Relaxed structures from a DFT study of the fcc Cu(111) / bcc Mo(110) junction

They can include metastable forms and reference structures, such as a clean host or a free molecule. Learned potentials proposed many of the starting structures, and made any amorphous part.

The stack (Cu55Mo45), relaxed in r2SCAN under constraints:
100
Lattice="4.4176 0 0 -2.2088 14.0423 0 0 0 33" pbc="T T F"
Cu 2.951 0 6.5
Cu 0.743 1.277 6.5
Cu 2.951 2.553 6.5
Cu 0.743 3.83 6.5
Cu 2.951 5.106 6.5
Cu 0.743 6.383 6.5
Cu 2.951 7.659 6.5
Cu 0.743 8.936 6.5
Cu -1.466 10.213 6.5
Cu 0.743 11.489 6.5
Cu -1.466 12.766 6.5
Cu 1.478 0 8.551
Cu 3.686 1.277 8.551
Cu 1.478 2.553 8.551
Cu 3.686 3.83 8.551
Cu 1.478 5.106 8.551
Cu -0.731 6.383 8.551
Cu 1.478 7.659 8.551
Cu -0.731 8.936 8.551
Cu 1.478 10.213 8.551
Cu -0.731 11.489 8.551
Cu 1.478 12.766 8.551
Cu 0 0.006 10.594
Cu 2.225 1.287 10.587
Cu 0.025 2.561 10.591
Cu 2.235 3.828 10.597
Cu 0.026 5.093 10.594
Cu 2.229 6.364 10.588
Cu 0.006 7.643 10.592
Cu 2.196 8.926 10.602
Cu -0.027 10.208 10.607
Cu 2.18 11.485 10.607
Cu -0.018 12.765 10.604
Cu 2.917 0.017 12.632
Cu 0.768 1.301 12.626
Cu 3.018 2.57 12.648
Cu 0.785 6.353 12.634
Cu 2.939 7.632 12.629
Cu 0.67 8.922 12.646
Cu 0.827 3.83 12.67
Cu 3.027 5.089 12.66
Cu -1.575 10.207 12.667
Cu 0.629 11.487 12.672
Cu -1.555 12.769 12.652
Cu 3.746 1.248 14.676
Cu 1.659 2.517 14.733
Cu -0.62 6.407 14.696
Cu 1.44 7.668 14.665
Cu -0.925 8.927 14.703
Cu 1.233 12.774 14.728
Cu -0.832 14.032 14.671
Cu -0.497 3.817 14.77
Cu 1.687 5.125 14.752
Cu 1.175 10.201 14.76
Cu -1.055 11.492 14.771
Mo 2.527 0.654 16.957
Mo 0.282 2.216 16.975
Mo 2.473 3.772 16.995
Mo 0.272 5.327 16.986
Mo 2.511 6.886 16.963
Mo 0.342 8.448 16.967
Mo 2.579 10.011 16.992
Mo 0.374 11.571 16.997
Mo -1.853 13.133 16.975
Mo 0.319 0.65 19.194
Mo 2.51 2.21 19.199
Mo 0.293 3.771 19.205
Mo 2.506 5.332 19.203
Mo 0.311 6.892 19.197
Mo 2.538 8.45 19.197
Mo 0.343 10.011 19.203
Mo 2.555 11.572 19.204
Mo 0.336 13.133 19.199
Mo 2.528 0.65 21.439
Mo 0.312 2.21 21.44
Mo 2.518 3.771 21.442
Mo 0.311 5.332 21.441
Mo 2.525 6.892 21.44
Mo 0.323 8.451 21.44
Mo 2.537 10.012 21.441
Mo 0.33 11.573 21.442
Mo -1.883 13.133 21.44
Mo 0.32 0.651 23.683
Mo 2.528 2.211 23.683
Mo 0.32 3.771 23.683
Mo 2.528 5.331 23.683
Mo 0.32 6.892 23.683
Mo 2.528 8.452 23.683
Mo 0.32 10.012 23.683
Mo 2.528 11.572 23.683
Mo 0.32 13.133 23.683
Mo 2.528 0.651 25.929
Mo 0.32 2.211 25.929
Mo 2.528 3.771 25.929
Mo 0.32 5.331 25.929
Mo 2.528 6.892 25.929
Mo 0.32 8.452 25.929
Mo 2.528 10.012 25.929
Mo 0.32 11.572 25.929
Mo -1.889 13.133 25.929

The stack (Cu55Mo45), relaxed in r2SCAN under constraints:
100
Lattice="4.4176 0 0 -2.2088 14.0423 0 0 0 33" pbc="T T F"
Cu 2.951 0 6.5
Cu 0.743 1.277 6.5
Cu 2.951 2.553 6.5
Cu 0.743 3.83 6.5
Cu 2.951 5.106 6.5
Cu 0.743 6.383 6.5
Cu 2.951 7.659 6.5
Cu 0.743 8.936 6.5
Cu -1.466 10.213 6.5
Cu 0.743 11.489 6.5
Cu -1.466 12.766 6.5
Cu 1.478 0 8.551
Cu 3.686 1.277 8.551
Cu 1.478 2.553 8.551
Cu 3.686 3.83 8.551
Cu 1.478 5.106 8.551
Cu -0.731 6.383 8.551
Cu 1.478 7.659 8.551
Cu -0.731 8.936 8.551
Cu 1.478 10.213 8.551
Cu -0.731 11.489 8.551
Cu 1.478 12.766 8.551
Cu 2.221 1.279 10.59
Cu 0.029 2.558 10.594
Cu 2.246 3.831 10.601
Cu 0.038 5.1 10.603
Cu 2.242 6.371 10.598
Cu 0.019 7.647 10.592
Cu 2.207 8.929 10.591
Cu -0.023 10.21 10.595
Cu 2.176 11.486 10.598
Cu -0.028 12.759 10.596
Cu 2.199 14.038 10.591
Cu 0.743 1.245 12.629
Cu 3.008 2.536 12.644
Cu 2.977 7.682 12.637
Cu 0.71 8.966 12.634
Cu 0.69 14.011 12.637
Cu 0.831 3.823 12.665
Cu 3.045 5.106 12.672
Cu 0.816 6.39 12.655
Cu -1.542 10.233 12.656
Cu 0.646 11.492 12.676
Cu -1.554 12.749 12.664
Cu 4.302 0.029 14.705
Cu 2.245 1.289 14.671
Cu 0.195 2.545 14.708
Cu 2.453 6.391 14.733
Cu 0.099 7.652 14.68
Cu 2.148 8.911 14.687
Cu -0.183 10.182 14.743
Cu 2.514 3.817 14.765
Cu 0.325 5.108 14.776
Cu 1.97 11.483 14.779
Cu -0.214 12.791 14.762
Mo 1.175 0.508 16.967
Mo 3.344 2.071 16.97
Mo 1.108 3.633 16.995
Mo 3.312 5.194 17
Mo 1.122 6.755 16.981
Mo -1.049 8.318 16.966
Mo 1.197 9.879 16.983
Mo -0.996 11.435 17.001
Mo 1.205 12.99 16.991
Mo 3.376 0.513 19.201
Mo 1.148 2.072 19.201
Mo 3.343 3.632 19.207
Mo 1.132 5.194 19.209
Mo 3.351 6.754 19.205
Mo 1.16 8.314 19.202
Mo -1.032 9.873 19.206
Mo 1.186 11.434 19.211
Mo -1.027 12.995 19.208
Mo 1.161 0.513 21.445
Mo 3.363 2.072 21.445
Mo 1.148 3.632 21.446
Mo 3.357 5.193 21.447
Mo 1.152 6.753 21.445
Mo -1.05 8.313 21.445
Mo 1.165 9.873 21.446
Mo -1.04 11.434 21.448
Mo 1.167 12.995 21.447
Mo 3.366 0.512 23.689
Mo 1.158 2.072 23.689
Mo 3.366 3.633 23.689
Mo 1.158 5.193 23.689
Mo -1.051 6.753 23.689
Mo 1.158 8.313 23.689
Mo -1.051 9.874 23.689
Mo 1.158 11.434 23.689
Mo -1.051 12.994 23.689
Mo 1.158 0.512 25.935
Mo 3.366 2.072 25.935
Mo 1.158 3.633 25.935
Mo 3.366 5.193 25.935
Mo 1.158 6.753 25.935
Mo -1.051 8.313 25.935
Mo 1.158 9.874 25.935
Mo -1.051 11.434 25.935
Mo 1.158 12.994 25.935

The stack (Cu53Mo45), relaxed in r2SCAN under constraints:
98
Lattice="4.4176 0 0 -2.2088 14.0423 0 0 0 33" pbc="T T F"
Cu 2.951 0 6.5
Cu 0.743 1.277 6.5
Cu 2.951 2.553 6.5
Cu 0.743 3.83 6.5
Cu 2.951 5.106 6.5
Cu 0.743 6.383 6.5
Cu 2.951 7.659 6.5
Cu 0.743 8.936 6.5
Cu -1.466 10.213 6.5
Cu 0.743 11.489 6.5
Cu -1.466 12.766 6.5
Cu 1.478 0 8.551
Cu 3.686 1.277 8.551
Cu 1.478 2.553 8.551
Cu 3.686 3.83 8.551
Cu 1.478 5.106 8.551
Cu -0.731 6.383 8.551
Cu 1.478 7.659 8.551
Cu -0.731 8.936 8.551
Cu 1.478 10.213 8.551
Cu -0.731 11.489 8.551
Cu 1.478 12.766 8.551
Cu 2.153 1.271 10.607
Cu -0.035 2.551 10.59
Cu 2.209 3.84 10.579
Cu 0.029 5.125 10.584
Cu 2.255 6.394 10.605
Cu 0.053 7.656 10.619
Cu 2.254 8.918 10.605
Cu 0.027 10.187 10.583
Cu 2.206 11.471 10.579
Cu -0.038 12.76 10.59
Cu 2.152 14.039 10.607
Cu 2.817 2.556 12.642
Cu 0.703 3.814 12.597
Cu 3.008 5.078 12.623
Cu -1.412 10.236 12.622
Cu 0.7 11.5 12.597
Cu -1.602 12.758 12.644
Cu 0.551 1.284 12.691
Cu 0.862 6.35 12.679
Cu 3.09 7.658 12.696
Cu 0.86 8.965 12.678
Cu 0.55 14.032 12.692
Cu 1.99 1.389 14.688
Cu -0.288 2.936 14.675
Cu 1.744 4.594 14.671
Cu -0.565 6.167 14.681
Cu 1.62 7.659 14.688
Cu -0.566 9.152 14.681
Cu 1.745 10.727 14.67
Cu -0.284 12.388 14.675
Cu 1.991 13.934 14.689
Mo 4.013 1.422 16.792
Mo 1.805 2.986 16.762
Mo -0.409 4.543 16.756
Mo 1.8 6.103 16.789
Mo -0.408 7.66 16.807
Mo 1.801 9.218 16.789
Mo -0.408 10.778 16.757
Mo 1.806 12.335 16.763
Mo -0.405 13.9 16.793
Mo 1.807 1.421 18.995
Mo -0.404 2.981 18.985
Mo 1.801 4.539 18.985
Mo -0.41 6.098 18.997
Mo 1.798 7.66 19.005
Mo -0.41 9.223 18.997
Mo 1.801 10.782 18.984
Mo -0.403 12.34 18.985
Mo 1.808 13.9 18.995
Mo 4.012 1.419 21.235
Mo 1.803 2.979 21.233
Mo -0.406 4.539 21.233
Mo 1.802 6.099 21.237
Mo -0.407 7.66 21.239
Mo 1.802 9.222 21.237
Mo -0.406 10.782 21.233
Mo 1.803 12.341 21.233
Mo -0.405 13.901 21.235
Mo 1.803 1.419 23.48
Mo -0.406 2.979 23.48
Mo 1.803 4.54 23.48
Mo -0.406 6.1 23.48
Mo 1.803 7.66 23.48
Mo -0.406 9.22 23.48
Mo 1.803 10.781 23.48
Mo -0.406 12.341 23.48
Mo 1.803 13.901 23.48
Mo 4.012 1.419 25.726
Mo 1.803 2.979 25.726
Mo -0.406 4.54 25.726
Mo 1.803 6.1 25.726
Mo -0.406 7.66 25.726
Mo 1.803 9.22 25.726
Mo -0.406 10.781 25.726
Mo 1.803 12.341 25.726
Mo -0.406 13.901 25.726

The stack (Cu54Mo45), relaxed in r2SCAN under constraints:
99
Lattice="4.4176 0 0 -2.2088 14.0423 0 0 0 33" pbc="T T F"
Cu 2.951 0 6.5
Cu 0.743 1.277 6.5
Cu 2.951 2.553 6.5
Cu 0.743 3.83 6.5
Cu 2.951 5.106 6.5
Cu 0.743 6.383 6.5
Cu 2.951 7.659 6.5
Cu 0.743 8.936 6.5
Cu -1.466 10.213 6.5
Cu 0.743 11.489 6.5
Cu -1.466 12.766 6.5
Cu 1.478 0 8.551
Cu 3.686 1.277 8.551
Cu 1.478 2.553 8.551
Cu 3.686 3.83 8.551
Cu 1.478 5.106 8.551
Cu -0.731 6.383 8.551
Cu 1.478 7.659 8.551
Cu -0.731 8.936 8.551
Cu 1.478 10.213 8.551
Cu -0.731 11.489 8.551
Cu 1.478 12.766 8.551
Cu 4.414 0.008 10.609
Cu 2.207 1.269 10.593
Cu 0.002 2.545 10.589
Cu 2.197 3.822 10.596
Cu -0.011 5.089 10.609
Cu 2.21 6.357 10.599
Cu 0.015 7.635 10.586
Cu 2.229 8.926 10.582
Cu 0.014 10.22 10.585
Cu 2.214 11.51 10.593
Cu -0.001 12.785 10.607
Cu 2.953 2.55 12.613
Cu 2.957 7.602 12.621
Cu 0.731 8.915 12.594
Cu -1.496 10.236 12.599
Cu 0.715 11.54 12.633
Cu 2.969 0.058 12.7
Cu 0.766 1.309 12.667
Cu 0.725 3.787 12.676
Cu 2.935 5.04 12.703
Cu 0.743 6.322 12.671
Cu -1.472 12.819 12.678
Cu 2.884 8.929 14.648
Cu 1.464 0.12 14.744
Cu 3.799 1.593 14.723
Cu 2.156 3.516 14.731
Cu 2.436 6.349 14.746
Cu 0.428 7.672 14.706
Cu 0.96 10.203 14.65
Cu -1.025 11.465 14.705
Cu 1.354 12.798 14.742
Cu 0.092 4.993 14.752
Mo 1.877 1.788 16.814
Mo -0.312 3.333 16.813
Mo 4.095 0.212 16.9
Mo 1.889 4.914 16.901
Mo -0.316 6.473 16.926
Mo 1.893 8.03 16.914
Mo -0.318 9.589 16.895
Mo 1.888 11.147 16.915
Mo -0.324 12.7 16.926
Mo 1.88 0.23 19.101
Mo 4.092 1.789 19.068
Mo 1.892 3.341 19.067
Mo -0.313 4.9 19.1
Mo 1.896 6.464 19.125
Mo -0.316 8.025 19.127
Mo 1.889 9.586 19.126
Mo -0.324 11.147 19.128
Mo 1.881 12.708 19.126
Mo 4.094 0.23 21.347
Mo 1.887 1.789 21.336
Mo -0.32 3.343 21.335
Mo 1.89 4.901 21.346
Mo -0.318 6.461 21.355
Mo 1.89 8.024 21.358
Mo -0.321 9.586 21.36
Mo 1.886 11.149 21.358
Mo -0.324 12.712 21.356
Mo 1.888 0.225 23.595
Mo 4.096 1.785 23.595
Mo 1.888 3.346 23.595
Mo -0.321 4.906 23.595
Mo 1.888 6.466 23.595
Mo -0.321 8.026 23.595
Mo 1.888 9.587 23.595
Mo -0.321 11.147 23.595
Mo 1.888 12.707 23.595
Mo 4.096 0.225 25.841
Mo 1.888 1.785 25.841
Mo -0.321 3.346 25.841
Mo 1.888 4.906 25.841
Mo -0.321 6.466 25.841
Mo 1.888 8.026 25.841
Mo -0.321 9.587 25.841
Mo 1.888 11.147 25.841
Mo -0.321 12.707 25.841

One of the parted halves (Cu55), relaxed in r2SCAN with the first 22 atoms held:
55
Lattice="4.4176 0 0 -2.2088 14.0423 0 0 0 33" pbc="T T F"
Cu 2.951 0 6.5
Cu 0.743 1.277 6.5
Cu 2.951 2.553 6.5
Cu 0.743 3.83 6.5
Cu 2.951 5.106 6.5
Cu 0.743 6.383 6.5
Cu 2.951 7.659 6.5
Cu 0.743 8.936 6.5
Cu -1.466 10.213 6.5
Cu 0.743 11.489 6.5
Cu -1.466 12.766 6.5
Cu 1.478 0 8.551
Cu 3.686 1.277 8.551
Cu 1.478 2.553 8.551
Cu 3.686 3.83 8.551
Cu 1.478 5.106 8.551
Cu -0.731 6.383 8.551
Cu 1.478 7.659 8.551
Cu -0.731 8.936 8.551
Cu 1.478 10.213 8.551
Cu -0.731 11.489 8.551
Cu 1.478 12.766 8.551
Cu 2.213 1.276 10.595
Cu 0.005 2.552 10.595
Cu 2.213 3.829 10.595
Cu 0.004 5.105 10.595
Cu 2.213 6.382 10.595
Cu 0.005 7.659 10.594
Cu 2.215 8.935 10.594
Cu 0.005 10.212 10.594
Cu 2.214 11.488 10.595
Cu 0.004 12.765 10.595
Cu -2.205 14.041 10.595
Cu 0.74 1.275 12.641
Cu 2.949 2.55 12.641
Cu 0.74 3.827 12.641
Cu 2.948 5.103 12.641
Cu 0.74 6.379 12.641
Cu 2.949 7.656 12.64
Cu 0.741 8.933 12.64
Cu -1.468 10.21 12.64
Cu 0.741 11.486 12.64
Cu -1.469 12.764 12.64
Cu 0.74 14.04 12.641
Cu 3.688 1.271 14.668
Cu 1.48 2.548 14.667
Cu 3.689 3.825 14.666
Cu 1.48 5.101 14.667
Cu -0.729 6.377 14.666
Cu 1.48 7.654 14.666
Cu -0.729 8.931 14.666
Cu 1.48 10.207 14.666
Cu -0.728 11.484 14.665
Cu 1.48 12.761 14.666
Cu -0.729 14.037 14.665

One of the parted halves (Mo45), relaxed in r2SCAN with the first 18 atoms held:
45
Lattice="4.4176 0 0 -2.2088 14.0423 0 0 0 33" pbc="T T F"
Mo 0.32 0.651 23.683
Mo 2.528 2.211 23.683
Mo 0.32 3.771 23.683
Mo 2.528 5.331 23.683
Mo 0.32 6.892 23.683
Mo 2.528 8.452 23.683
Mo 0.32 10.012 23.683
Mo 2.528 11.572 23.683
Mo 0.32 13.133 23.683
Mo 2.528 0.651 25.929
Mo 0.32 2.211 25.929
Mo 2.528 3.771 25.929
Mo 0.32 5.331 25.929
Mo 2.528 6.892 25.929
Mo 0.32 8.452 25.929
Mo 2.528 10.012 25.929
Mo 0.32 11.572 25.929
Mo -1.889 13.133 25.929
Mo 2.529 0.65 17.044
Mo 0.32 2.211 17.044
Mo 2.528 3.771 17.045
Mo 0.319 5.33 17.044
Mo 2.528 6.89 17.045
Mo 0.319 8.451 17.044
Mo 2.528 10.011 17.045
Mo 0.32 11.572 17.044
Mo -1.89 13.132 17.045
Mo 0.32 0.65 19.187
Mo 2.528 2.21 19.187
Mo 0.32 3.771 19.187
Mo 2.528 5.331 19.188
Mo 0.32 6.891 19.188
Mo 2.528 8.452 19.187
Mo 0.32 10.012 19.187
Mo 2.528 11.572 19.187
Mo 0.32 13.132 19.187
Mo 2.528 0.65 21.44
Mo 0.32 2.21 21.44
Mo 2.528 3.771 21.44
Mo 0.32 5.331 21.44
Mo 2.528 6.891 21.44
Mo 0.32 8.451 21.44
Mo 2.528 10.012 21.44
Mo 0.32 11.572 21.439
Mo -1.889 13.132 21.44
